Relaxed structures from a DFT study of a regular O atom near the interface of amorphous HfO2 on amorphous In2O3

They can include metastable forms and reference structures, such as a clean host or a free molecule. Learned potentials proposed many of the starting structures, and made any amorphous part.

A reaction's end (HHf40In52O158, charge +1), relaxed in r2SCAN:
251
Lattice="11 0 0 0 11 0 0 0 26.2338" pbc="T T T"
O 10.875 9.469 0.009
O 7.703 3.854 0.084
Hf 5.976 5.325 0.247
O 9.557 7.116 0.244
Hf 7.722 8.13 0.233
O 5.833 9.358 0.348
O 0.035 4.56 0.43
In 1.922 5.622 0.465
O 4.131 6.243 0.514
In 9.824 0.21 0.633
O 1.039 0.817 0.577
O 7.71 0.929 0.764
O 2.74 3.619 1.022
O 2.716 9.657 1.092
In 4.11 8.162 1.257
In 5.726 0.295 1.437
In 0.765 2.893 1.446
O 3.759 1.176 1.603
O 6.819 6.832 1.572
O 8.684 9.37 1.635
O 9.918 1.948 1.916
In 10.824 8.245 1.851
O 1.695 7.191 1.993
In 7.945 2.783 2.081
H 4.578 5.312 2.148
O 5.33 4.692 2.244
In 2.092 0.102 2.463
O 6.045 2.074 2.621
In 4.067 2.913 2.78
O 1.002 4.731 2.93
O 8.198 4.614 3.148
O 0.222 10.103 3.078
O 1.406 1.934 3.305
O 4.352 7.451 3.299
O 5.729 10.203 3.297
In 7.628 9.256 3.373
In 6.562 5.98 3.52
In 10.132 5.293 3.62
O 10.072 7.408 3.681
In 2.358 6.38 3.789
In 10.288 1.369 3.942
O 8.232 1.913 4.082
O 3.461 4.46 4.204
O 7.238 7.637 4.496
O 2.725 10.514 4.498
In 6.34 0.93 4.608
O 4.349 1.958 4.695
O 10.393 3.362 4.737
In 1.527 3.587 4.716
In 4.304 9 4.797
O 7.957 10.438 5.006
In 0.848 9.554 5.061
O 2.296 7.987 5.228
O 6.402 5.03 5.432
In 8.294 3.56 5.482
O 1.237 5.573 5.588
O 10.76 0.425 5.705
O 9.249 5.467 5.675
In 9.006 7.496 5.678
In 4.798 3.706 5.835
In 3.216 0.82 6.167
O 6.687 2.401 6.222
O 5.128 10.672 6.175
O 1.841 2.516 6.457
O 10.419 8.852 6.474
O 4.651 7.899 6.605
In 9.037 10.507 6.719
In 2.629 6.7 6.987
In 10.742 4.924 7.08
In 6.024 6.326 7.186
O 7.613 7.875 7.199
O 4.182 5.182 7.251
O 9.63 3.071 7.411
O 4.221 2.318 7.477
In 0.34 1.564 7.554
O 1.899 10.851 7.613
In 6.017 1.351 7.884
In 5.74 9.315 7.873
O 1.585 5 8.141
O 7.423 10.755 8.098
O 10.108 6.486 8.318
O 10.154 0.076 8.424
In 2.974 3.582 8.562
O 7.292 5.133 8.598
O 1.732 7.674 8.577
In 0.394 9.234 8.611
O 4.717 10.931 9.011
In 8.282 7.15 9.103
O 5.937 7.625 9.108
In 8.688 3.456 9.331
O 1.517 2.131 9.371
In 2.672 0.31 9.61
O 6.636 2.366 9.609
In 0.738 6.045 9.732
O 9.566 8.85 9.704
O 10.466 4.326 9.908
In 8.624 10.788 10.013
O 4.049 4.166 10.199
In 6.04 4.47 10.185
O 1.354 9.958 10.453
O 9.331 1.787 10.633
In 5.586 0.788 10.869
O 6.677 9.979 10.855
In 0.347 2.874 11.08
O 7.917 7.291 11.191
In 5.678 7.986 11.172
O 3.609 1.097 11.341
O 7.846 4.258 11.287
O 3.566 7.421 11.264
O 1.658 4.733 11.514
O 0.456 7.147 11.453
O 5.734 5.88 11.742
In 9.683 8.262 11.821
In 1.993 8.59 11.888
In 3.65 5.41 11.962
O 9.031 10.281 12.073
In 8.276 2.583 12.422
O 6.728 1.187 12.507
O 0.966 1.602 12.743
O 10.226 3.681 12.848
In 7.672 5.843 12.75
In 3.048 2.22 13.018
In 0.224 5.508 12.957
O 4.429 3.705 13.123
O 5.824 8.668 13.197
In 7.187 10.25 13.227
In 10.489 0.004 13.328
O 0.2 9.053 13.293
O 9.497 6.788 13.414
O 3.117 9.09 13.566
O 9.264 1.581 14.015
O 7.194 3.526 14.151
O 1.57 3.979 14.23
O 3.976 6.098 14.168
O 3.649 1.03 14.604
Hf 0.118 2.675 14.602
O 6.708 6.053 14.581
O 0.783 6.478 14.736
Hf 4.521 8.111 14.722
O 8.731 9.304 14.685
Hf 5.381 4.352 14.799
In 2.239 10.457 14.831
O 6.883 0.377 15.145
O 0.494 0.57 15.139
Hf 10.435 8.049 15.125
Hf 2.419 5.536 15.523
Hf 7.924 2.239 15.597
O 9.675 3.673 15.628
O 1.185 8.864 15.722
O 3.575 3.884 15.934
O 6.166 8.46 15.858
O 3.851 9.781 16.093
Hf 4.919 0.645 16.194
O 5.888 2.635 16.246
O 9.233 6.569 16.27
O 3.332 7.209 16.337
Hf 7.146 6.867 16.437
Hf 8.073 10.103 16.48
O 9.116 0.87 16.594
O 0.868 2.472 16.61
O 5.689 5.392 16.704
O 10.049 9.441 16.911
Hf 9.398 4.765 17.271
Hf 0.06 0.783 17.401
O 1.71 5.085 17.367
Hf 2.263 8.554 17.374
O 8.032 3.267 17.452
O 6.248 10.751 17.483
O 3.647 1.205 17.623
Hf 2.552 3.152 17.641
O 7.847 8.403 17.766
O 1.511 10.449 17.872
Hf 6.228 4.009 17.985
O 0.649 7.517 18.127
O 7.647 5.642 18.229
O 4.382 3.48 18.55
O 10.588 4.471 18.796
Hf 9.909 8.648 18.8
O 8.473 10.409 18.847
O 1.475 1.698 18.961
O 10.059 1.581 19.061
Hf 6.57 9.706 19.124
O 3.158 9.072 19.192
Hf 2.901 0.186 19.35
Hf 1.189 5.848 19.354
O 5.835 7.87 19.355
O 2.109 3.916 19.64
O 3.137 6.273 19.562
O 9.076 7.19 19.891
O 4.947 10.761 19.882
Hf 0.22 2.949 20.137
O 6.144 4.472 20.068
Hf 7.158 6.411 20.163
O 10.502 9.914 20.25
Hf 8.927 0.62 20.452
Hf 4.081 3.718 20.515
Hf 4.015 7.691 20.47
O 7.2 1.825 20.622
O 0.519 7.426 20.649
O 3.669 1.738 20.774
O 7.154 10.279 21.086
O 0.264 4.917 21.197
O 1.937 10.776 21.218
O 8.407 5.159 21.3
O 9.565 2.511 21.38
O 5.468 6.631 21.438
Hf 5.581 0.818 21.481
Hf 0.848 9.114 21.706
Hf 9.905 6.538 21.826
Hf 7.436 3.518 21.854
O 1.075 2.477 22.011
O 3.17 4.722 21.997
O 7.793 7.623 21.972
O 2.8 8.107 22.019
O 5.359 2.887 22.152
O 9.325 0.135 22.4
O 10.021 8.528 22.632
Hf 2.461 1.071 22.826
O 4.297 10.964 22.754
Hf 8.059 9.557 22.892
Hf 1.309 4.444 23.017
O 6.444 4.811 23.226
O 0.696 6.474 23.187
Hf 10.225 1.808 23.31
Hf 6.41 6.843 23.282
O 6.842 0.314 23.633
O 8.178 2.821 23.573
Hf 4.427 4.396 23.629
O 6.143 8.862 23.607
O 0.803 0.614 23.847
O 2.993 2.815 23.832
O 1.169 9.052 23.806
O 9.279 6.274 23.889
O 4.502 6.458 23.861
O 10.749 3.671 24.033
Hf 2.612 7.317 23.957
O 2.5 5.215 24.534
Hf 5.018 10.285 24.547
Hf 10.489 7.866 24.669
O 8.595 8.998 24.804
O 3.135 0.416 24.857
O 3.531 8.881 24.958
O 9.346 1.169 25.065
Hf 7.392 1.723 25.073
O 6.88 6.638 25.3
In 9.443 4.805 25.379
O 5.043 3.809 25.488
Hf 1.754 10.107 25.538
O 5.467 1.058 25.64
O 1.304 7.356 25.601
In 3.57 2.212 25.887

A reaction's end (HHf40In52O158, charge +1), relaxed in r2SCAN:
251
Lattice="11 0 0 0 11 0 0 0 26.2338" pbc="T T T"
O 10.876 9.487 0.006
O 7.75 3.812 0.058
O 9.561 7.142 0.246
Hf 7.731 8.114 0.224
Hf 6.157 5.159 0.307
O 5.838 9.391 0.328
O 10.946 4.529 0.438
In 1.772 5.627 0.47
In 9.819 0.212 0.647
O 1.054 0.829 0.575
O 4.083 6.247 0.617
O 7.71 0.942 0.754
O 2.696 3.668 0.985
O 2.743 9.688 1.105
In 4.204 8.259 1.28
In 5.722 0.313 1.432
In 0.758 2.887 1.453
H 4.174 5.809 1.487
O 3.773 1.258 1.607
O 6.778 6.894 1.574
O 8.67 9.374 1.641
O 9.911 1.937 1.927
In 10.785 8.277 1.872
O 1.619 7.187 1.991
In 7.947 2.764 2.14
O 5.514 4.59 2.128
In 2.117 0.135 2.475
O 6.088 1.986 2.688
In 4.173 3.026 2.74
O 0.993 4.728 2.908
O 8.218 4.62 3.115
O 0.229 10.118 3.068
O 1.379 1.933 3.313
O 4.309 7.469 3.274
O 5.675 10.155 3.265
In 7.563 9.19 3.352
In 6.476 5.915 3.48
In 10.128 5.295 3.624
O 10.045 7.416 3.692
In 2.35 6.395 3.769
In 10.305 1.388 3.959
O 8.257 1.907 4.142
O 3.486 4.502 4.18
O 7.18 7.569 4.476
O 2.709 10.522 4.499
In 6.331 0.901 4.624
O 4.329 1.984 4.675
In 1.559 3.593 4.694
O 10.416 3.382 4.764
In 4.281 9.002 4.796
O 7.919 10.384 4.986
In 0.828 9.55 5.052
O 2.285 7.995 5.221
O 6.402 5 5.431
In 8.292 3.558 5.515
O 1.251 5.575 5.57
In 8.966 7.497 5.648
O 10.747 0.416 5.71
O 9.235 5.47 5.676
In 4.794 3.693 5.842
In 3.205 0.833 6.152
O 6.676 2.38 6.233
O 5.112 10.668 6.162
O 1.833 2.523 6.448
O 10.395 8.843 6.462
O 4.639 7.892 6.598
In 9.018 10.501 6.697
In 10.747 4.925 7.048
In 2.626 6.7 6.978
O 4.176 5.178 7.247
In 6.02 6.318 7.169
O 7.596 7.872 7.187
O 9.626 3.078 7.419
In 0.332 1.565 7.549
O 4.208 2.309 7.485
O 1.892 10.856 7.608
In 6.008 1.348 7.898
In 5.731 9.309 7.864
O 1.575 4.999 8.132
O 7.412 10.747 8.087
O 10.098 6.465 8.315
O 10.139 0.076 8.41
In 2.966 3.584 8.561
O 7.286 5.127 8.595
O 1.719 7.674 8.564
In 0.387 9.24 8.595
O 4.713 10.921 9.012
In 8.277 7.148 9.091
O 5.935 7.622 9.102
In 8.692 3.467 9.337
O 1.509 2.132 9.368
In 2.669 0.312 9.602
O 6.63 2.362 9.62
In 0.725 6.045 9.721
O 9.563 8.845 9.693
O 10.462 4.331 9.938
In 8.622 10.787 10.004
O 4.045 4.169 10.195
In 6.036 4.467 10.184
O 1.351 9.958 10.443
O 9.328 1.787 10.632
In 5.581 0.786 10.875
O 6.678 9.981 10.855
In 0.348 2.868 11.084
O 7.917 7.29 11.183
In 5.679 7.987 11.165
O 3.602 1.101 11.338
O 7.842 4.256 11.291
O 3.568 7.423 11.26
O 0.459 7.145 11.447
O 1.663 4.727 11.52
O 5.734 5.881 11.739
In 9.686 8.261 11.811
In 1.994 8.592 11.878
In 3.65 5.412 11.959
O 9.034 10.28 12.065
In 8.275 2.58 12.422
O 6.726 1.184 12.512
O 0.966 1.596 12.746
In 7.671 5.848 12.746
O 10.227 3.678 12.857
In 0.224 5.507 12.949
In 3.046 2.226 13.018
O 4.436 3.705 13.123
O 5.828 8.664 13.194
In 7.191 10.247 13.221
In 10.485 -0.001 13.332
O 0.203 9.051 13.289
O 9.499 6.79 13.409
O 3.12 9.089 13.56
O 9.265 1.578 14.017
O 7.197 3.52 14.155
O 1.579 3.971 14.231
O 3.978 6.098 14.166
O 3.652 1.031 14.602
Hf 0.12 2.674 14.601
O 6.712 6.05 14.582
O 0.783 6.47 14.734
Hf 4.523 8.109 14.716
O 8.736 9.307 14.681
Hf 5.387 4.349 14.799
In 2.241 10.458 14.822
O 6.886 0.375 15.146
O 0.496 0.569 15.142
Hf 10.439 8.045 15.119
Hf 2.423 5.533 15.519
Hf 7.928 2.236 15.6
O 9.679 3.669 15.635
O 1.188 8.863 15.717
O 3.582 3.883 15.936
O 6.167 8.456 15.855
O 3.851 9.78 16.09
Hf 4.924 0.645 16.189
O 5.892 2.633 16.25
O 9.233 6.566 16.27
O 3.336 7.207 16.334
Hf 7.147 6.865 16.439
Hf 8.077 10.101 16.476
O 9.121 0.866 16.595
O 0.877 2.473 16.611
O 5.693 5.389 16.707
O 10.05 9.431 16.908
Hf 9.398 4.765 17.274
Hf 0.068 0.786 17.397
O 1.722 5.086 17.369
Hf 2.269 8.558 17.367
O 8.034 3.266 17.457
O 6.25 10.747 17.481
O 3.653 1.205 17.623
Hf 2.562 3.152 17.642
O 7.848 8.403 17.765
O 1.514 10.45 17.872
Hf 6.233 4.011 17.99
O 0.656 7.517 18.122
O 7.648 5.643 18.239
O 4.391 3.475 18.559
O 10.596 4.475 18.794
Hf 9.916 8.647 18.798
O 8.479 10.409 18.843
O 1.483 1.7 18.962
O 10.065 1.585 19.057
Hf 6.576 9.702 19.119
O 3.163 9.072 19.19
Hf 2.908 0.186 19.347
Hf 1.2 5.849 19.347
O 5.839 7.866 19.362
O 2.119 3.918 19.643
O 3.146 6.273 19.57
O 9.069 7.202 19.899
O 4.954 10.762 19.879
Hf 0.228 2.951 20.133
O 6.145 4.475 20.081
Hf 7.154 6.412 20.182
O 10.509 9.919 20.246
Hf 8.937 0.619 20.445
Hf 4.09 3.718 20.523
Hf 4.021 7.695 20.474
O 7.211 1.827 20.627
O 0.52 7.433 20.64
O 3.677 1.738 20.78
O 7.16 10.276 21.081
O 0.273 4.92 21.193
O 1.944 10.779 21.217
O 8.417 5.154 21.302
O 9.579 2.506 21.382
Hf 5.59 0.818 21.479
O 5.468 6.643 21.461
Hf 0.852 9.119 21.704
Hf 9.912 6.542 21.817
Hf 7.441 3.519 21.861
O 1.095 2.48 22.001
O 3.188 4.737 22.005
O 7.792 7.613 21.989
O 2.8 8.115 22.02
O 5.369 2.884 22.159
O 9.332 0.131 22.395
O 10.025 8.531 22.626
O 4.302 10.96 22.748
Hf 2.478 1.078 22.818
Hf 8.061 9.552 22.882
Hf 1.328 4.453 23.003
O 6.441 4.814 23.229
O 0.703 6.478 23.176
Hf 10.244 1.793 23.301
Hf 6.41 6.848 23.318
O 6.846 0.318 23.615
O 8.202 2.849 23.591
O 6.146 8.867 23.619
Hf 4.431 4.418 23.65
O 0.82 0.614 23.837
O 3.004 2.827 23.832
O 1.173 9.06 23.81
O 9.287 6.276 23.881
O 4.498 6.476 23.899
O 10.784 3.654 24.02
Hf 2.604 7.326 23.955
O 2.49 5.231 24.544
Hf 5.015 10.296 24.546
Hf 10.483 7.884 24.668
O 8.596 9.003 24.792
O 3.141 0.422 24.854
O 3.536 8.878 24.984
O 9.361 1.149 25.054
Hf 7.41 1.699 25.059
In 9.448 4.757 25.293
O 6.902 6.599 25.32
O 5.043 3.833 25.509
Hf 1.758 10.119 25.549
O 5.47 1.074 25.629
O 1.291 7.364 25.594
In 3.549 2.233 25.889

A reaction's end (HHf40In52O158, charge +1), relaxed in r2SCAN:
251
Lattice="11 0 0 0 11 0 0 0 26.2338" pbc="T T T"
O 9.507 7.142 0.292
Hf 7.687 8.105 0.262
O 5.76 9.41 0.289
O 10.974 4.54 0.417
Hf 5.704 5.376 0.401
O 0.997 0.886 0.528
In 1.823 5.604 0.498
O 3.959 6.285 0.554
In 9.764 0.204 0.653
O 7.689 0.861 0.748
In 3.925 8.292 0.909
O 2.715 3.627 1.008
O 2.569 9.771 1.043
In 5.705 0.271 1.436
In 0.725 2.885 1.417
O 3.773 1.238 1.62
O 6.598 7.046 1.717
O 8.646 9.345 1.68
O 9.878 1.923 1.934
In 10.773 8.291 1.867
In 7.916 2.804 2.047
O 1.621 7.235 1.985
O 5.695 4.521 2.198
In 2.081 0.176 2.463
O 6.104 1.947 2.668
In 4.211 3.047 2.715
O 8.473 4.681 2.84
O 1.067 4.735 2.89
H 5.123 7.458 2.874
O 4.22 7.753 3.109
O 0.219 10.133 3.059
O 1.345 1.957 3.298
In 7.544 9.182 3.39
O 5.687 10.194 3.35
In 6.849 5.775 3.469
In 10.244 5.304 3.674
In 2.348 6.393 3.729
O 10.106 7.433 3.739
In 10.272 1.437 3.966
O 8.245 2.054 4.143
O 3.531 4.564 4.163
O 7.208 7.529 4.5
O 2.683 10.591 4.52
In 6.366 0.957 4.614
O 4.33 2.041 4.67
In 1.627 3.588 4.677
O 10.484 3.406 4.829
In 4.276 9.145 4.823
In 0.826 9.564 5.021
O 7.973 10.452 4.956
O 2.341 8.013 5.156
O 6.509 4.958 5.424
O 1.262 5.598 5.54
O 10.739 0.448 5.707
In 8.349 3.524 5.658
O 9.244 5.468 5.662
In 9.027 7.503 5.673
In 4.837 3.731 5.83
In 3.213 0.891 6.173
O 5.115 10.74 6.195
O 6.692 2.365 6.269
O 1.842 2.564 6.468
O 10.436 8.873 6.47
O 4.682 7.953 6.554
In 9.022 10.509 6.704
In 2.656 6.732 6.942
In 10.79 4.924 7.029
In 6.066 6.364 7.124
O 4.225 5.242 7.194
O 7.639 7.9 7.184
O 9.638 3.091 7.45
In 0.344 1.566 7.547
O 4.228 2.364 7.484
O 1.905 10.891 7.621
In 6 1.359 7.924
In 5.727 9.339 7.891
O 1.612 5.031 8.11
O 7.415 10.755 8.094
O 10.121 6.473 8.279
O 10.142 0.09 8.415
O 1.741 7.697 8.528
In 2.965 3.594 8.567
O 7.309 5.142 8.579
In 0.404 9.26 8.594
O 4.704 10.947 9.03
In 8.303 7.154 9.086
O 5.943 7.63 9.081
O 1.506 2.154 9.371
In 8.703 3.488 9.368
In 2.664 0.336 9.629
O 6.627 2.381 9.638
In 0.749 6.065 9.702
O 9.579 8.852 9.686
O 10.483 4.353 9.936
In 8.623 10.795 10.008
O 4.052 4.217 10.172
In 6.044 4.495 10.167
O 1.357 9.961 10.445
O 9.331 1.801 10.637
O 6.668 9.992 10.842
In 5.574 0.806 10.901
In 0.351 2.88 11.095
O 7.925 7.3 11.17
O 3.569 7.433 11.246
In 5.68 8 11.154
O 7.843 4.271 11.296
O 3.596 1.142 11.353
O 0.465 7.15 11.432
O 1.673 4.734 11.521
O 5.739 5.899 11.727
In 9.694 8.266 11.807
In 1.997 8.596 11.885
In 3.659 5.423 11.963
O 9.033 10.28 12.06
In 8.275 2.592 12.434
O 6.741 1.18 12.521
O 0.953 1.593 12.746
In 7.665 5.869 12.747
O 10.226 3.687 12.86
In 0.226 5.512 12.941
In 3.025 2.254 13.053
O 4.449 3.71 13.116
O 5.831 8.66 13.188
In 7.194 10.242 13.232
O 0.208 9.047 13.287
In 10.477 10.992 13.342
O 9.499 6.796 13.401
O 3.124 9.09 13.56
O 9.265 1.579 14.019
O 7.197 3.508 14.164
O 1.592 3.946 14.22
O 3.971 6.098 14.162
O 3.644 1.029 14.608
Hf 0.115 2.668 14.607
O 6.706 6.04 14.584
O 0.776 6.452 14.736
Hf 4.523 8.107 14.72
O 8.745 9.316 14.673
Hf 5.39 4.337 14.804
In 2.24 10.448 14.831
O 0.493 0.56 15.144
Hf 10.434 8.038 15.126
O 6.884 0.366 15.15
Hf 2.424 5.525 15.523
Hf 7.924 2.223 15.61
O 9.674 3.659 15.643
O 1.188 8.848 15.72
O 6.176 8.451 15.846
O 3.581 3.874 15.934
O 3.854 9.77 16.088
Hf 4.917 0.638 16.196
O 5.888 2.624 16.253
O 9.22 6.556 16.268
O 3.335 7.2 16.334
Hf 7.138 6.853 16.451
Hf 8.069 10.088 16.483
O 9.121 0.85 16.593
O 0.876 2.466 16.608
O 5.687 5.376 16.711
O 10.037 9.398 16.905
Hf 9.384 4.756 17.282
Hf 0.07 0.776 17.398
O 1.724 5.078 17.372
Hf 2.259 8.538 17.382
O 8.026 3.252 17.466
O 6.239 10.734 17.482
O 3.646 1.188 17.628
Hf 2.557 3.142 17.645
O 7.832 8.385 17.768
O 1.507 10.432 17.874
Hf 6.226 4.002 18.001
O 0.644 7.502 18.129
O 7.637 5.631 18.251
O 4.385 3.455 18.564
O 10.59 4.463 18.789
Hf 9.895 8.626 18.805
O 8.464 10.394 18.829
O 10.06 1.561 19.048
O 1.478 1.687 18.956
Hf 6.558 9.686 19.122
O 3.158 9.061 19.198
Hf 2.904 0.17 19.36
Hf 1.189 5.837 19.361
O 5.821 7.849 19.37
O 2.111 3.904 19.641
O 3.129 6.278 19.578
O 9.034 7.204 19.919
O 4.95 10.748 19.896
Hf 0.216 2.934 20.127
O 6.122 4.469 20.091
Hf 7.127 6.404 20.213
O 10.479 9.902 20.25
Hf 8.928 0.595 20.44
Hf 4.074 3.686 20.529
Hf 4.008 7.687 20.501
O 7.193 1.8 20.608
O 0.484 7.419 20.646
O 3.641 1.714 20.802
O 7.163 10.238 21.074
O 0.261 4.904 21.188
O 1.904 10.758 21.21
O 8.411 5.131 21.298
O 9.568 2.479 21.358
Hf 5.606 0.783 21.519
O 5.458 6.654 21.497
Hf 0.816 9.101 21.712
Hf 7.423 3.495 21.841
Hf 9.883 6.523 21.837
O 1.067 2.462 21.998
O 3.173 4.722 21.995
O 7.776 7.58 22.021
O 2.762 8.091 22.035
O 5.354 2.855 22.157
O 9.312 0.108 22.395
O 9.989 8.512 22.649
O 4.248 10.907 22.715
Hf 2.473 1.075 22.79
Hf 8.03 9.538 22.894
Hf 1.298 4.426 23.009
O 6.431 4.793 23.216
O 0.659 6.455 23.181
Hf 10.203 1.786 23.294
Hf 6.42 6.815 23.376
O 6.762 0.323 23.548
O 8.189 2.775 23.527
Hf 4.414 4.401 23.639
O 6.118 8.844 23.63
O 0.811 0.601 23.843
O 2.983 2.816 23.818
O 1.127 9.034 23.815
O 9.233 6.255 23.919
O 4.49 6.458 23.919
O 10.739 3.646 24.014
Hf 2.562 7.297 23.965
O 2.471 5.21 24.52
Hf 5.022 10.326 24.518
Hf 10.442 7.848 24.695
O 3.149 0.431 24.83
O 8.53 8.971 24.817
O 9.333 1.126 25.042
O 3.48 8.876 24.994
Hf 7.402 1.762 25.105
In 9.385 4.724 25.346
O 6.84 6.565 25.424
O 4.987 3.853 25.521
Hf 1.646 10.226 25.467
O 5.471 1.091 25.621
O 1.241 7.308 25.599
In 3.549 2.22 25.886
O 7.763 3.629 26.203
O 10.822 9.489 26.226

A reaction's end (HHf40In52O158, charge +1), relaxed in HSE06:
251
Lattice="11 0 0 0 11 0 0 0 26.2338" pbc="T T T"
O 7.752 3.802 0.05
O 10.873 9.492 0.019
Hf 7.733 8.105 0.249
Hf 6.163 5.161 0.311
O 9.563 7.171 0.282
O 10.947 4.497 0.425
O 5.806 9.386 0.355
In 1.763 5.598 0.466
O 1.037 0.841 0.582
O 4.098 6.25 0.629
In 9.811 0.207 0.658
O 7.708 0.944 0.761
O 2.685 3.656 0.981
O 2.713 9.709 1.099
In 4.144 8.266 1.261
In 5.717 0.316 1.444
In 0.751 2.876 1.461
H 4.191 5.824 1.5
O 3.774 1.271 1.623
O 6.803 6.853 1.568
O 8.64 9.384 1.663
In 10.798 8.261 1.875
O 9.906 1.911 1.956
O 1.619 7.15 1.976
In 7.954 2.753 2.147
O 5.527 4.595 2.142
In 2.103 0.141 2.477
O 6.101 1.984 2.692
In 4.193 3.037 2.741
O 0.983 4.707 2.911
O 8.263 4.615 3.069
O 0.259 10.071 3.06
O 1.359 1.928 3.318
O 4.254 7.549 3.258
O 5.677 10.198 3.291
In 7.544 9.236 3.374
In 6.567 5.885 3.468
In 10.142 5.284 3.632
O 10.095 7.388 3.7
In 2.352 6.41 3.765
In 10.3 1.435 3.995
O 8.258 1.955 4.172
O 3.479 4.515 4.165
O 7.237 7.565 4.429
O 2.696 10.542 4.517
In 6.328 0.935 4.638
O 4.338 2.026 4.682
In 1.575 3.599 4.685
O 10.435 3.399 4.808
In 4.252 9.033 4.793
In 0.819 9.55 5.039
O 7.91 10.423 4.996
O 2.273 8 5.227
O 6.41 5.018 5.427
In 8.301 3.561 5.568
O 1.269 5.573 5.57
In 8.985 7.491 5.631
O 10.737 0.415 5.706
O 9.236 5.467 5.67
In 4.794 3.732 5.839
In 3.208 0.863 6.152
O 6.671 2.406 6.247
O 5.099 10.715 6.168
O 1.82 2.515 6.429
O 10.384 8.854 6.442
O 4.657 7.944 6.584
In 9.018 10.499 6.697
In 10.761 4.927 7.027
In 2.615 6.713 6.969
O 4.177 5.231 7.219
In 6.018 6.356 7.16
O 7.614 7.853 7.164
O 9.637 3.1 7.446
In 0.342 1.565 7.55
O 4.205 2.358 7.48
O 1.903 10.891 7.626
In 5.998 1.376 7.899
In 5.725 9.349 7.858
O 1.57 5 8.137
O 7.412 10.767 8.074
O 10.083 6.429 8.314
O 10.143 0.082 8.4
O 1.683 7.674 8.533
In 2.964 3.603 8.574
O 7.277 5.145 8.606
In 0.407 9.273 8.605
O 4.718 10.955 9.006
In 8.283 7.164 9.07
O 5.946 7.671 9.084
O 1.514 2.151 9.375
In 8.706 3.491 9.358
In 2.682 0.341 9.607
O 6.622 2.375 9.619
In 0.701 6.053 9.707
O 9.582 8.856 9.681
O 10.46 4.346 9.985
In 8.627 10.79 10.001
O 4.057 4.211 10.174
In 6.045 4.474 10.181
O 1.4 9.957 10.43
O 9.321 1.796 10.628
O 6.69 9.995 10.829
In 5.604 0.792 10.868
In 0.359 2.885 11.098
In 5.686 7.998 11.148
O 7.934 7.301 11.157
O 3.633 1.121 11.327
O 7.833 4.253 11.309
O 3.583 7.433 11.269
O 0.469 7.156 11.431
O 1.672 4.743 11.533
O 5.742 5.898 11.716
In 9.698 8.265 11.796
In 3.659 5.421 11.948
In 2.002 8.59 11.869
O 9.044 10.275 12.06
In 8.28 2.579 12.429
O 6.751 1.167 12.498
O 0.983 1.608 12.739
In 7.673 5.874 12.719
O 10.237 3.682 12.865
In 0.231 5.511 12.943
In 3.069 2.207 13.016
O 4.417 3.714 13.115
O 5.822 8.686 13.17
In 7.201 10.243 13.218
O 0.198 9.059 13.281
In 10.485 10.999 13.335
O 9.505 6.792 13.38
O 3.105 9.104 13.548
O 9.275 1.575 14.012
O 7.182 3.473 14.161
O 1.569 3.984 14.247
O 3.983 6.101 14.161
O 3.653 1.025 14.603
Hf 0.125 2.676 14.596
O 6.737 6.012 14.56
O 0.785 6.477 14.72
Hf 4.509 8.114 14.699
O 8.735 9.302 14.674
Hf 5.394 4.34 14.79
In 2.244 10.455 14.827
O 6.893 0.364 15.148
O 0.508 0.569 15.129
Hf 10.44 8.043 15.107
Hf 2.425 5.53 15.511
Hf 7.932 2.222 15.605
O 9.674 3.644 15.647
O 1.181 8.871 15.716
O 6.16 8.424 15.824
O 3.591 3.889 15.936
O 3.851 9.779 16.078
Hf 4.928 0.638 16.192
O 5.895 2.618 16.262
O 9.228 6.545 16.261
O 3.322 7.22 16.313
Hf 7.148 6.85 16.422
Hf 8.082 10.087 16.474
O 9.133 0.846 16.595
O 0.886 2.468 16.607
O 5.707 5.372 16.685
O 10.035 9.387 16.906
Hf 9.39 4.751 17.276
Hf 0.076 0.793 17.398
O 1.732 5.082 17.366
Hf 2.259 8.557 17.365
O 8.028 3.256 17.461
O 6.253 10.728 17.474
O 3.654 1.193 17.623
Hf 2.567 3.153 17.637
O 7.825 8.392 17.756
O 1.505 10.445 17.881
Hf 6.229 4.002 17.984
O 0.655 7.512 18.127
O 7.638 5.632 18.236
O 4.392 3.465 18.565
O 10.6 4.466 18.786
Hf 9.907 8.633 18.806
O 8.48 10.387 18.847
O 1.492 1.701 18.955
O 10.077 1.566 19.063
Hf 6.576 9.692 19.117
O 3.17 9.074 19.178
Hf 1.197 5.842 19.344
Hf 2.909 0.182 19.35
O 5.837 7.864 19.381
O 2.123 3.915 19.64
O 3.131 6.291 19.568
O 9.043 7.202 19.91
O 4.961 10.753 19.888
Hf 0.233 2.943 20.134
O 6.142 4.462 20.081
Hf 7.143 6.4 20.194
O 10.499 9.905 20.255
Hf 8.946 0.598 20.453
Hf 4.092 3.698 20.528
Hf 4.012 7.7 20.477
O 0.49 7.425 20.637
O 7.219 1.813 20.652
O 3.679 1.719 20.79
O 7.168 10.263 21.083
O 0.268 4.905 21.186
O 1.938 10.765 21.221
O 8.41 5.142 21.309
O 9.597 2.471 21.386
Hf 5.601 0.799 21.49
O 5.456 6.641 21.462
Hf 0.84 9.105 21.712
Hf 9.905 6.532 21.828
Hf 7.425 3.513 21.872
O 1.104 2.471 21.998
O 3.19 4.716 22.004
O 7.786 7.587 22.02
O 2.781 8.115 22.018
O 5.368 2.871 22.158
O 9.329 0.109 22.405
O 10.016 8.509 22.64
Hf 2.488 1.076 22.812
O 4.301 10.959 22.759
Hf 8.054 9.536 22.896
Hf 1.327 4.442 22.992
O 0.718 6.468 23.148
O 6.422 4.813 23.23
Hf 10.245 1.77 23.303
Hf 6.375 6.849 23.328
O 6.838 0.309 23.623
O 8.201 2.836 23.594
O 6.133 8.868 23.622
Hf 4.414 4.412 23.662
O 0.831 0.602 23.836
O 3.007 2.819 23.838
O 1.151 9.044 23.825
O 9.327 6.246 23.915
O 4.471 6.473 23.899
O 10.788 3.629 24.007
Hf 2.577 7.32 23.958
O 2.482 5.218 24.536
Hf 5.004 10.29 24.561
Hf 10.471 7.873 24.689
O 8.584 8.983 24.801
O 3.145 0.433 24.863
O 3.506 8.884 24.989
O 9.361 1.14 25.063
Hf 7.41 1.688 25.068
In 9.456 4.699 25.278
O 6.891 6.602 25.321
O 5.039 3.83 25.516
Hf 1.737 10.148 25.539
O 5.473 1.063 25.643
O 1.267 7.318 25.591
In 3.556 2.234 25.898
